Relaxed structures: amorphous SiO2/HfO2 with an oxide layer of 75% Ti and 25% B

Each slab has the added oxide between SiO2 below and HfO2 above. Learned potentials melted, quenched and relaxed it. DFT then relaxed only its middle, for up to 12 steps.

A slab (B2Hf24O111Si24Ti6), relaxed in r2SCAN:
167
Lattice="10.5 0 0 0 10.5 0 0 0 29" pbc="T T F"
O 7.251 0.693 5.344
O 4.544 0.043 5.427
O 0.292 7.362 5.375
O 1.915 9.595 5.499
O 9.718 9.804 5.46
O 3.735 7.748 5.569
O 5.562 2.706 5.817
O 0.119 4.393 5.792
Si 0.486 8.895 5.944
Si 3.477 9.357 5.95
Si 5.759 1.071 5.981
Si 8.717 0.44 6.076
O 9.642 1.796 6.074
O 4.323 5.068 6.074
Si 0.344 5.976 6.271
Si 3.5 6.407 6.531
Si 5.507 4.121 6.689
O 1.92 6.02 6.749
Si 10.071 3.192 6.786
O 6.832 5.11 6.821
O 9.479 6.137 7.201
O 8.28 10.356 7.547
O 5.866 0.78 7.577
O 8.721 3.647 7.551
O 0.529 8.757 7.578
O 3.595 9.379 7.578
Si 8.234 5.179 7.688
O 0.654 3.058 8.003
O 4.152 6.838 7.958
O 6.113 8.684 7.964
O 5.189 3.599 8.197
Si 6.819 10.139 8.23
Si 4.563 8.34 8.382
O 0.574 0.648 8.574
Si 0.458 9.596 8.95
O 8.045 5.733 9.169
Si 0.314 2.074 9.265
Si 5.236 3.331 9.8
O 1.581 8.854 9.832
O 7.186 10.495 9.774
O 9.327 1.773 9.915
O 4.194 8.682 9.937
O 9.632 9.582 9.898
O 5.043 1.804 10.342
Si 8.673 0.323 10.381
O 1.36 2.627 10.353
O 6.691 3.854 10.363
O 5.8 6.324 10.38
Si 7.178 5.416 10.469
O 4.112 4.268 10.556
Si 2.8 8.369 10.732
O 2.911 6.823 11.179
Ti 4.444 5.812 11.444
O 7.929 5.832 11.825
Si 4.75 1.392 11.922
Si 1.729 2.276 11.875
O 8.566 0.309 11.999
O 2.534 9.224 12.137
O 0.887 0.904 12.15
O 3.242 1.908 12.164
O 4.861 10.386 12.474
O 7.951 8.356 12.571
O 5.228 7.568 12.698
O 5.709 2.323 12.825
O 1.339 3.505 12.832
O 5.667 5.016 12.758
O 8.107 3.357 12.918
Si 1.313 10.035 12.905
Ti 6.965 6.928 13.021
O 10.42 9.24 13.1
Si 8.81 9.613 13.071
Si 6.498 3.658 13.162
Ti 4.333 8.913 13.579
Si 1.301 4.206 14.294
O 2.202 5.543 14.331
O 3.06 7.751 14.275
O 1.984 10.482 14.317
O 10.222 4.538 14.527
Ti 8.806 3.424 14.615
O 8.306 9.96 14.578
B 2.109 6.89 14.714
O 6.784 3.922 14.755
O 7.197 6.973 14.825
O 9.709 1.811 15.125
O 5.256 9.191 15.099
O 1.792 3.073 15.389
O 4.406 3.112 15.425
O 1.108 7.318 15.525
Hf 1.026 1.055 15.655
O 7.072 1.504 16.019
Ti 8.51 0.491 16.138
Hf 6.617 8.298 16.173
O 8.446 4.034 16.418
Hf 6.122 3.197 16.516
O 10.45 10.082 16.479
Ti 3.325 3.014 16.814
Hf 0.467 8.181 17.169
O 7.956 9.492 17.201
O 2.015 1.434 17.312
Si 9.455 4.904 17.348
O 9.225 6.554 17.34
O 4.696 1.845 17.446
O 4.729 4.484 17.454
O 0.532 4.649 17.467
O 5.813 7.302 17.656
O 8.87 1.404 18.009
O 1.973 9.174 18.064
O 1.823 6.905 18.355
O 5.533 9.88 18.47
B 2.495 8.09 18.727
O 2.725 3.335 18.766
O 8.686 4.561 18.781
O 9.893 8.406 18.947
O 6.41 3.051 18.997
Hf 5.322 1.153 19.176
Hf 8.715 10.005 19.189
Hf 1.661 1.608 19.284
Hf 5.271 4.739 19.347
Hf 1.582 4.986 19.254
Hf 8.724 6.761 19.374
Hf 5.494 8.186 19.418
Hf 8.817 2.657 19.557
O 3.53 8.146 19.578
O 0.283 3.117 19.66
O 7.505 8.422 19.739
O 10.372 0.628 19.912
O 3.478 0.958 19.943
O 3.542 5.532 19.934
O 6.734 6.009 19.88
O 7.266 0.847 19.981
O 10.456 5.971 20.016
O 1.76 4.488 21.557
O 5.26 4.486 21.555
O 8.757 4.489 21.558
O 1.762 9.739 21.554
O 5.259 9.735 21.556
O 8.757 9.738 21.553
O 8.759 1.764 21.749
O 1.759 7.013 21.748
O 8.758 7.013 21.75
O 1.76 1.765 21.75
O 5.259 1.762 21.751
O 5.259 7.011 21.75
Hf 3.509 0.648 22.041
Hf 7.009 0.648 22.041
Hf 0.009 0.651 22.037
Hf 0.008 5.899 22.041
Hf 3.508 5.897 22.039
Hf 7.008 5.897 22.041
Hf 1.761 3.234 23.141
Hf 5.26 3.232 23.139
Hf 8.759 3.233 23.141
Hf 1.76 8.484 23.137
Hf 5.259 8.481 23.139
Hf 8.759 8.484 23.137
O 0.009 4.527 23.514
O 3.51 4.525 23.512
O 7.007 4.524 23.513
O 0.008 9.777 23.507
O 3.508 9.774 23.513
O 7.01 9.775 23.512
O 0.009 2.085 23.565
O 3.509 2.084 23.568
O 7.01 2.083 23.567
O 0.009 7.336 23.565
O 3.508 7.333 23.564
O 7.009 7.333 23.566

A slab (B2Hf24O111Si24Ti6), relaxed in r2SCAN:
167
Lattice="10.5 0 0 0 10.5 0 0 0 29" pbc="T T F"
O 6.674 5.241 5.315
O 9.338 4.465 5.455
O 8.583 6.984 5.544
O 5.724 2.921 5.559
O 5.652 0.36 5.688
O 0.932 2.723 5.831
O 3.814 4.537 5.77
O 0.122 8.522 5.787
O 7.84 9.416 5.783
Si 8.158 5.497 5.944
O 5.369 8.294 5.935
O 1.144 0.239 6.029
Si 5.435 4.437 6.014
O 3.397 1.702 6.122
O 3.029 6.829 6.151
Si 9.041 8.372 6.201
Si 5.002 1.686 6.305
Si 6.322 9.556 6.349
Si 0.051 3.935 6.409
Si 1.845 1.586 6.532
O 1.177 5.092 6.631
Si 1.333 9.261 6.633
Si 2.759 5.348 6.733
O 2.973 9.179 6.676
Si 4.019 7.942 6.767
O 5.596 4.886 7.576
O 8.157 5.403 7.572
O 9.838 3.473 7.804
O 8.956 8.503 7.822
O 5.412 1.902 7.85
O 6.14 9.698 7.967
O 1.737 1.59 8.152
O 4.577 7.365 8.203
O 0.969 8.95 8.19
O 3.217 5.222 8.315
Si 8.679 4.283 8.622
Si 4.744 5.787 8.629
Si 9.995 9.21 8.835
O 9.903 0.354 8.884
O 7.448 3.324 9.08
Si 6.111 2.368 9.24
Si 0.785 1.138 9.384
Si 5.873 10.027 9.508
O 4.253 10.106 9.719
O 9.315 5.106 9.824
O 6.548 0.948 9.914
O 5.513 5.743 10.026
O 4.906 2.986 10.153
O 1.729 0.168 10.324
O 0.403 2.386 10.317
O 9.83 8.675 10.333
O 6.505 8.867 10.434
O 2.531 8.064 10.546
Si 2.962 9.675 10.555
O 2.476 3.795 11.228
Si 9.165 5.219 11.423
Si 4.04 3.317 11.509
Si 0.973 3.213 11.595
Si 6.022 5.539 11.566
O 7.564 5 11.72
O 9.703 6.639 11.917
B 2.864 8.047 11.892
Si 9.657 8.238 11.874
O 10.266 4.205 12.021
Si 6.625 8.509 12.007
O 4.921 4.524 12.194
O 6.015 7.019 12.242
O 3.345 9.355 12.172
O 3.849 2.013 12.467
O 8.176 8.618 12.48
O 2.756 7.042 12.757
O 1.104 2.291 12.919
O 5.928 9.597 12.928
O 0.061 8.963 12.979
Ti 2.59 1.8 13.849
B 2.923 7.096 14.14
Hf 4.653 9.743 14.365
O 2.72 10.417 14.42
O 8.527 3.612 14.72
O 4.052 7.715 14.651
Hf 9.54 9.215 14.755
O 1.953 6.577 14.896
O 3.24 2.911 15.005
O 5.646 4.13 15.01
O 9.489 6.985 15.028
O 8.764 0.571 15.177
O 5.304 0.955 15.181
O 1.156 1.383 15.43
Hf 9.938 2.426 15.667
O 0.403 4.267 15.731
Ti 7.31 4.115 15.846
Ti 0.451 6.008 15.757
Si 1.82 10.456 15.836
Ti 4.908 2.786 15.875
O 0.646 9.356 15.866
O 5.66 9.098 15.973
O 6.7 6.331 16.133
O 8.139 8.815 16.177
Ti 5.135 7.331 16.427
Hf 6.982 0.278 16.5
O 6.878 2.41 16.483
Ti 8.389 7.038 16.688
O 2.918 10.344 16.983
O 3.573 6.73 17.081
O 8.32 4.704 17.351
O 10.246 6.639 17.367
O 9.845 1.998 17.486
O 4.559 3.523 17.505
O 5.369 0.467 18.082
O 7.974 0.349 18.258
O 5.411 7.779 18.286
O 8.198 7.53 18.467
Hf 3.308 0.475 18.891
O 1.526 7.693 18.939
O 1.404 0.795 18.96
Hf 3.4 7.369 18.966
Hf 9.978 0.757 19.14
Hf 8.24 4.098 19.243
Hf 4.998 3.931 19.382
Hf 10.165 7.456 19.353
O 6.677 2.743 19.482
O 6.598 5.318 19.509
Hf 6.518 0.655 19.648
Hf 6.669 7.455 19.755
O 3.702 9.269 19.845
O 4.002 2.16 19.89
O 3.89 5.674 19.88
O 9.646 9.317 19.857
O 9.181 2.359 19.979
O 9.286 5.7 19.976
O 6.842 9.301 20.249
O 0.056 0.504 21.563
O 5.304 0.496 21.559
O 0.049 4.013 21.56
O 5.298 3.999 21.554
O 0.057 7.518 21.57
O 5.306 7.494 21.561
O 2.769 4.002 21.747
O 2.775 0.502 21.755
O 8.025 0.503 21.759
O 8.021 4.008 21.753
O 2.776 7.505 21.758
O 8.027 7.507 21.765
Hf 3.885 2.253 22.035
Hf 9.135 2.257 22.04
Hf 3.889 5.751 22.037
Hf 9.139 5.757 22.049
Hf 3.891 9.253 22.042
Hf 9.143 9.257 22.054
Hf 1.302 0.506 23.148
Hf 6.551 0.5 23.146
Hf 1.301 4.006 23.143
Hf 6.547 4.001 23.142
Hf 6.552 7.5 23.15
Hf 1.307 7.507 23.153
O 0.001 2.265 23.514
O 5.25 2.252 23.512
O 5.254 5.745 23.515
O 0.008 5.761 23.523
O 5.255 9.249 23.52
O 0.007 9.265 23.534
O 2.445 2.256 23.565
O 7.692 2.254 23.565
O 2.451 5.752 23.564
O 7.697 5.75 23.574
O 2.45 9.257 23.57
O 7.697 9.254 23.576

A slab (B2Hf24O111Si24Ti6), relaxed in r2SCAN:
167
Lattice="10.5 0 0 0 10.5 0 0 0 29" pbc="T T F"
O 9.456 5.36 5.368
O 6.75 5.894 5.39
O 4.896 7.964 5.364
O 4.37 0.25 5.665
O 0.571 7.324 5.665
O 1.628 4.806 5.751
O 4.18 5.397 5.822
O 2.514 9.02 5.766
Si 5.356 6.507 5.983
O 6.089 2.103 6.131
O 3.513 2.834 6.109
Si 0.357 5.767 6.104
Si 4.083 9.208 6.088
O 0.042 10.028 6.119
Si 8.049 5.33 6.195
Si 1.043 8.726 6.325
Si 3.06 4.377 6.423
Si 4.574 1.642 6.482
O 7.927 3.803 6.703
O 8.487 1.21 6.9
Si 7.349 2.369 7.112
Si 9.803 0.37 7.322
O 8.207 6.273 7.515
O 5.62 6.753 7.566
O 0.142 5.611 7.724
O 4.476 9.098 7.669
O 1.114 8.47 7.917
O 0.369 1.413 8.027
O 2.906 4.525 8.046
O 4.504 1.344 8.087
Si 4.758 7.742 8.503
O 9.441 9.755 8.451
O 6.78 2.412 8.648
Si 9.351 6.058 8.629
O 3.315 7.041 8.67
Si 0.017 8.71 9.075
Si 5.583 1.536 9.288
Si 2.936 5.6 9.259
O 9.713 7.384 9.503
Si 0.669 1.04 9.624
O 9.143 4.766 9.652
O 6.055 0.1 9.852
O 5.34 8.128 9.959
O 2.19 1.287 10.136
O 1.571 5.858 10.095
O 0.611 9.893 10.073
O 10.163 2.15 10.279
O 4.119 5.183 10.303
O 5.088 2.348 10.579
Si 9.658 3.644 10.741
Si 5.4 9.495 10.842
O 3.893 10.004 11.305
Si 2.715 0.632 11.539
O 0.359 4.245 11.636
Si 1.195 5.623 11.677
O 8.453 3.254 11.777
Si 4.158 5.33 11.917
Si 4.781 2.468 12.149
O 6.36 9.261 12.13
O 8.194 0.638 12.282
O 3.319 1.867 12.389
O 2.628 5.468 12.409
O 0.325 6.738 12.429
O 1.453 0.191 12.454
O 5.079 6.52 12.495
O 4.829 4.006 12.565
O 8.957 8.684 12.664
Si 8.683 2.064 12.85
Si 7.734 9.701 12.908
O 5.746 1.637 13.143
O 10.209 1.99 13.351
Ti 10.485 8.144 13.594
Si 0.736 0.811 13.784
O 1.898 8.408 13.78
O 7.755 2.355 14.184
Ti 5.877 6.531 14.152
B 6.491 1.795 14.262
O 7.631 6.349 14.344
O 7.437 9.861 14.533
O 10.387 10.086 14.458
O 1.807 1.383 14.809
O 5.181 8.095 14.853
Ti 3.287 8.537 14.851
O 2.829 4.946 14.984
O 5.168 5.159 15.091
O 9.762 7.767 15.223
B 4.06 4.386 15.296
O 3.876 10.218 15.382
O 6.136 1.445 15.52
O 10.408 5.203 15.624
O 4.097 3.156 15.849
Ti 8.709 5.88 15.813
O 7.898 4.272 15.994
Hf 9.067 9.629 16.035
Hf 3.117 1.461 16.247
Ti 1.533 4.775 16.198
Hf 5.861 9.788 16.22
O 2.782 7.695 16.3
O 9.41 1.394 16.399
O 7.469 8.168 16.528
Hf 7.665 2.471 16.683
O 1.504 3.093 16.928
O 7.471 0.079 17.349
O 4.724 0.716 17.495
O 1.814 0.701 17.671
O 2.211 5.571 17.732
O 8.533 6.102 17.725
O 5.24 8.508 17.723
O 9.846 9.482 17.839
Hf 0.124 1.939 17.948
O 5.425 6.028 17.872
Hf 3.639 7.225 18.021
Ti 6.93 7.314 18.038
O 6.2 3.084 18.303
O 8.835 3.056 18.271
O 2.497 8.383 19.061
Hf 5.197 1.518 19.172
Hf 8.489 10.022 19.235
O 3.794 3.287 19.345
Hf 5.384 4.681 19.318
Hf 9.084 4.812 19.322
O 0.451 3.332 19.393
Hf 2.051 4.467 19.441
O 7.541 8.332 19.378
Hf 1.874 10.136 19.382
O 10.484 0.61 19.718
O 7.015 0.831 19.848
O 7.175 5.565 19.835
O 0.194 5.821 19.84
O 3.669 5.906 19.819
O 3.494 0.653 19.904
O 1.848 4.68 21.488
O 5.355 4.681 21.49
O 8.849 4.677 21.491
O 1.848 9.929 21.488
O 5.358 9.93 21.489
O 8.849 9.928 21.492
O 1.847 1.953 21.68
O 5.35 1.955 21.682
O 8.847 1.953 21.688
O 1.85 7.204 21.68
O 5.352 7.205 21.683
O 8.85 7.203 21.686
Hf 0.098 0.838 21.974
Hf 3.6 0.841 21.971
Hf 7.099 0.837 21.977
Hf 0.099 6.089 21.973
Hf 3.601 6.09 21.971
Hf 7.101 6.088 21.975
Hf 1.849 3.424 23.069
Hf 5.35 3.424 23.072
Hf 8.849 3.424 23.075
Hf 1.851 8.674 23.07
Hf 5.353 8.674 23.072
Hf 8.852 8.673 23.075
O 0.098 4.716 23.446
O 3.599 4.716 23.441
O 7.099 4.714 23.449
O 0.1 9.966 23.447
O 3.601 9.967 23.44
O 0.1 2.276 23.499
O 3.598 2.276 23.495
O 7.097 2.274 23.502
O 0.103 7.526 23.498
O 3.601 7.526 23.497
O 7.101 7.523 23.501
O 7.1 9.964 23.45

A slab (B2Hf24O111Si24Ti6), relaxed in r2SCAN:
167
Lattice="10.5 0 0 0 10.5 0 0 0 29" pbc="T T F"
O 3.771 7.743 5.364
O 9.585 5.311 5.468
O 9.933 0.17 5.642
O 9.465 2.635 5.591
O 1.26 6.575 5.641
O 5.697 9.625 5.645
O 1.648 9.165 5.742
O 7.476 1.032 6.005
O 9.752 8.157 6.021
O 6.062 6.858 6.136
Si 2.315 7.725 6.061
Si 10.224 6.617 6.206
Si 5.131 8.196 6.151
O 4.958 1.707 6.342
Si 9.016 1.282 6.359
Si 9.757 3.975 6.396
Si 0.182 9.459 6.358
Si 6.038 0.501 6.468
O 5.662 4.224 6.71
O 0.708 3.971 7.113
Si 4.71 3.021 7.28
O 3.136 3.356 7.308
Si 5.891 5.716 7.31
O 8.655 4.036 7.585
O 2.402 7.455 7.671
O 4.741 8.423 7.722
O 9.818 6.382 7.777
O 0.458 9.829 7.934
O 6.136 0.165 8.027
O 9.345 1.273 7.979
Si 1.774 3.389 8.178
O 4.539 5.926 8.201
O 7.151 5.95 8.299
Si 8.667 5.42 8.418
Si 3.788 7.325 8.478
O 1.317 1.88 8.609
Si 0.189 0.711 8.768
O 5.104 2.772 8.824
O 1.978 4.492 9.397
Si 6.253 10.235 9.569
O 7.064 8.861 9.834
O 8.987 4.948 9.928
O 3.063 7.166 9.938
O 6.816 1.126 10.21
Si 5.837 2.443 10.231
O 4.824 10.049 10.346
O 0.086 0.557 10.358
Si 2.417 5.641 10.474
O 6.788 3.655 10.712
O 0.839 8.479 10.708
O 9.154 2.497 11.035
Si 8.373 3.901 10.999
O 4.618 2.047 11.249
O 3.78 5.211 11.241
O 8.756 7.374 11.168
Si 7.223 7.912 11.18
O 6.092 6.712 11.277
O 1.181 6.041 11.449
Si 4.303 0.489 11.609
O 2.754 0 11.654
Si 10.233 1.478 11.656
Ti 2.458 8.702 11.685
Ti 10.483 7.474 11.854
Si 4.706 6.303 12.075
O 3.886 7.7 12.304
O 8.602 4.525 12.444
O 6.977 8.884 12.448
O 0.851 2.357 12.474
O 9.74 0.366 12.754
O 4.962 0.162 13.043
O 1.343 8.557 13.107
O 4.89 5.491 13.467
O 9.58 8.17 13.605
Si 8.722 5.129 13.897
O 7.903 6.516 13.88
Ti 6.098 9.496 13.926
Si 1.44 2.221 14.015
Ti 0.132 9.89 13.98
O 2.88 2.994 14.112
B 8.395 7.762 14.153
O 1.484 0.604 14.308
O 10.216 5.377 14.463
Ti 4.054 4.354 14.643
O 4.999 8.343 14.854
O 8.107 4.096 15.016
O 7.676 8.561 14.974
O 6.725 0.324 15.058
O 0.433 2.736 15.208
O 5.471 3.469 15.458
O 9.756 10.28 15.597
O 3.213 5.267 15.89
Hf 5.361 1.481 15.985
O 6.086 6.208 16.06
O 3.809 0.361 16.195
Hf 10.195 4.408 16.232
Si 5.408 7.673 16.252
Ti 7.026 4.763 16.437
Hf 7.959 9.724 16.731
Hf 10.44 1.096 17.012
O 8.57 5.598 16.997
O 9.282 2.89 17.21
O 6.166 8.726 17.234
O 4.277 7.365 17.383
O 6.598 0.846 17.479
O 1.457 7.517 17.508
O 1.629 2.22 17.587
O 8.762 8.195 17.599
O 4.533 2.249 17.704
O 1.028 4.79 17.71
Hf 2.722 6.08 17.693
O 8.954 0.447 18.023
Hf 3.023 0.757 17.971
O 1.172 10.269 18.021
O 6.584 4.111 18.182
B 6.512 0.723 18.851
Hf 8.611 6.76 18.879
O 3.329 4.571 19.007
Hf 8.553 3.066 19.116
Hf 5.09 8.415 19.138
Hf 1.491 8.553 19.141
O 3.438 9.664 19.079
Hf 1.505 3.381 19.191
Hf 4.916 3.407 19.2
O 9.222 4.816 19.275
O 6.227 10.08 19.451
O 6.677 1.922 19.611
O 10.324 2.241 19.65
O 6.685 7.104 19.609
O 3.118 7.213 19.621
O 3.136 2.076 19.707
O 10.329 7.382 19.715
O 1.453 3.217 21.319
O 4.959 3.216 21.313
O 8.457 3.217 21.316
O 1.458 8.468 21.329
O 4.96 8.469 21.329
O 8.461 8.471 21.331
O 1.457 0.69 21.517
O 4.958 0.689 21.516
O 8.458 0.69 21.524
O 1.459 5.942 21.517
O 4.959 5.942 21.512
O 8.458 5.945 21.518
Hf 3.208 1.806 21.799
Hf 6.707 1.805 21.801
Hf 10.207 1.808 21.805
Hf 3.209 7.059 21.81
Hf 6.708 7.06 21.809
Hf 10.209 7.06 21.811
Hf 1.457 4.471 22.903
Hf 4.958 4.469 22.898
Hf 8.456 4.469 22.901
Hf 1.458 9.724 22.912
Hf 4.957 9.723 22.913
Hf 8.458 9.722 22.916
O 3.208 0.373 23.334
O 6.704 0.371 23.337
O 10.209 0.373 23.338
O 3.209 3.178 23.269
O 6.706 3.175 23.27
O 10.204 3.177 23.276
O 3.209 5.618 23.331
O 6.705 5.617 23.331
O 10.207 5.618 23.331
O 3.208 8.43 23.283
O 6.709 8.427 23.285
O 10.211 8.43 23.287

A slab (B2Hf24O111Si24Ti6), relaxed in r2SCAN:
167
Lattice="10.5 0 0 0 10.5 0 0 0 29" pbc="T T F"
O 0.125 0.099 5.28
O 0.422 7.996 5.337
O 2.744 9.601 5.487
O 8.546 9.056 5.583
O 8.246 1.367 5.704
Si 1.164 9.407 5.745
O 8.871 6.288 5.847
O 7.656 3.997 5.888
Si 9.131 0.048 5.986
Si 9.46 7.758 6.067
O 4.395 0.877 6.436
O 6.388 6.367 6.424
O 4.925 8.612 6.501
Si 7.702 5.45 6.623
Si 7.792 2.586 6.694
Si 3.871 9.848 6.671
O 3.899 6.18 7.144
O 3.931 3.467 7.248
Si 5.206 7.167 7.184
O 6.352 2.299 7.347
O 1.158 9.436 7.357
Si 4.771 2.083 7.48
O 9.299 10.493 7.616
O 9.624 7.905 7.703
O 8.867 2.793 7.905
Si 3.706 4.853 8.08
O 7.91 5.144 8.228
Si 10.282 9.322 8.163
O 3.472 9.816 8.259
O 5.641 7.363 8.749
O 2.251 5.004 8.778
O 4.45 1.598 8.993
Si 8.786 3.986 9.016
O 4.861 4.936 9.242
O 10.216 4.636 9.262
Si 3.398 0.438 9.446
O 2.09 1.388 9.693
O 10.266 9.437 9.762
Si 1.143 4.926 9.909
Si 5.452 6.279 9.965
O 8.123 3.449 10.348
O 1.141 6.359 10.622
O 6.809 5.98 10.835
O 7.578 9.252 10.842
O 1.488 3.741 10.927
O 3.546 10.133 10.85
Si 9.239 9.186 10.986
Si 1.893 2.199 11.097
O 4.348 6.731 11.089
O 6.986 1.387 11.534
O 9.721 7.821 11.671
O 0.676 1.388 11.776
Si 7.704 2.821 11.765
Si 0.71 7.238 11.878
Si 7.525 10.441 12.015
O 9.184 10.438 12.044
O 3.229 2.25 12.065
O 1.792 8.444 12.063
Si 3.039 9.482 12.252
O 6.626 3.858 12.407
Si 6.883 5.474 12.392
O 9.029 2.664 12.684
Si 4.462 7.06 12.688
O 4.33 8.672 12.823
Si 10.358 1.813 13.111
O 8.259 5.618 13.229
O 0.653 6.319 13.214
O 5.831 6.386 13.21
O 2.582 0.046 13.391
O 6.923 10.084 13.447
O 3.333 6.473 13.675
Ti 3.168 1.718 13.8
O 1.067 2.696 13.844
O 9.946 0.8 14.303
O 4.762 1.21 14.506
Ti 1.771 6.796 14.537
Si 8.554 5.399 14.809
Ti 6.338 0.322 15.023
O 9.578 4.21 15.114
O 1.068 8.296 15.242
O 2.945 2.988 15.384
O 9.183 6.774 15.355
Hf 0.887 3.663 15.642
O 5.154 3.769 15.563
O 7.181 5.118 15.728
O 7.641 1.492 15.757
O 1.587 5.644 15.945
Ti 9.395 0.851 16.037
O 6.309 9.474 16.136
B 4.057 3.185 16.195
B 6.205 4.277 16.231
Ti 10.085 7.998 16.322
O 9.142 9.518 16.315
O 0.407 1.966 16.524
O 3.967 2.719 17.468
O 6.328 3.997 17.588
O 3.942 5.208 17.734
O 1.342 3.909 17.845
O 0.743 7.725 17.833
O 8.899 0.897 17.946
O 6.169 7.298 17.907
O 8.691 7.395 17.89
Hf 7.135 9.1 17.99
O 0.942 0.107 18.063
O 3.352 0.213 18.074
Hf 2.022 1.878 18.147
O 8.78 4.018 18.098
Hf 2.144 5.896 18.061
O 3.211 7.723 18.053
O 6.36 0.543 18.165
Hf 7.431 5.722 18.34
Hf 7.418 2.267 18.377
Ti 2.139 9.216 18.634
Hf 4.541 4.004 19.295
Hf 4.706 7.313 19.405
Hf 10.005 0.372 19.546
Hf 4.786 0.515 19.476
Hf 10.152 3.944 19.525
O 0.604 5.758 19.505
Hf 9.962 7.498 19.535
O 5.747 9.121 19.518
O 0.617 2.146 19.616
O 5.842 2.412 19.655
O 5.903 5.546 19.678
O 8.573 9.259 19.754
O 3.26 2.261 19.858
O 8.594 2.235 20.018
O 3.248 5.717 19.972
O 8.594 5.821 19.978
O 0.686 9.12 19.95
O 3.32 9.238 20.043
O 4.462 0.48 21.604
O 9.714 0.481 21.616
O 4.462 3.987 21.609
O 9.713 3.983 21.617
O 4.462 7.479 21.606
O 9.715 7.478 21.616
O 1.935 0.48 21.802
O 7.187 0.481 21.805
O 1.933 3.983 21.796
O 7.188 3.982 21.806
O 1.932 7.477 21.802
O 7.186 7.481 21.808
Hf 3.051 2.232 22.084
Hf 8.304 2.231 22.096
Hf 3.053 5.731 22.088
Hf 8.304 5.733 22.1
Hf 3.05 9.229 22.086
Hf 8.302 9.231 22.098
Hf 0.469 0.479 23.197
Hf 5.712 0.48 23.19
Hf 0.47 3.98 23.197
Hf 5.716 3.981 23.193
Hf 0.467 7.478 23.2
Hf 5.712 7.481 23.194
O 1.617 2.233 23.613
O 4.419 2.232 23.558
O 6.861 2.231 23.617
O 9.674 2.231 23.57
O 1.616 5.726 23.62
O 4.418 5.74 23.567
O 6.86 5.729 23.622
O 9.671 5.737 23.576
O 1.617 9.228 23.619
O 4.419 9.232 23.559
O 6.861 9.231 23.622
O 9.675 9.232 23.569
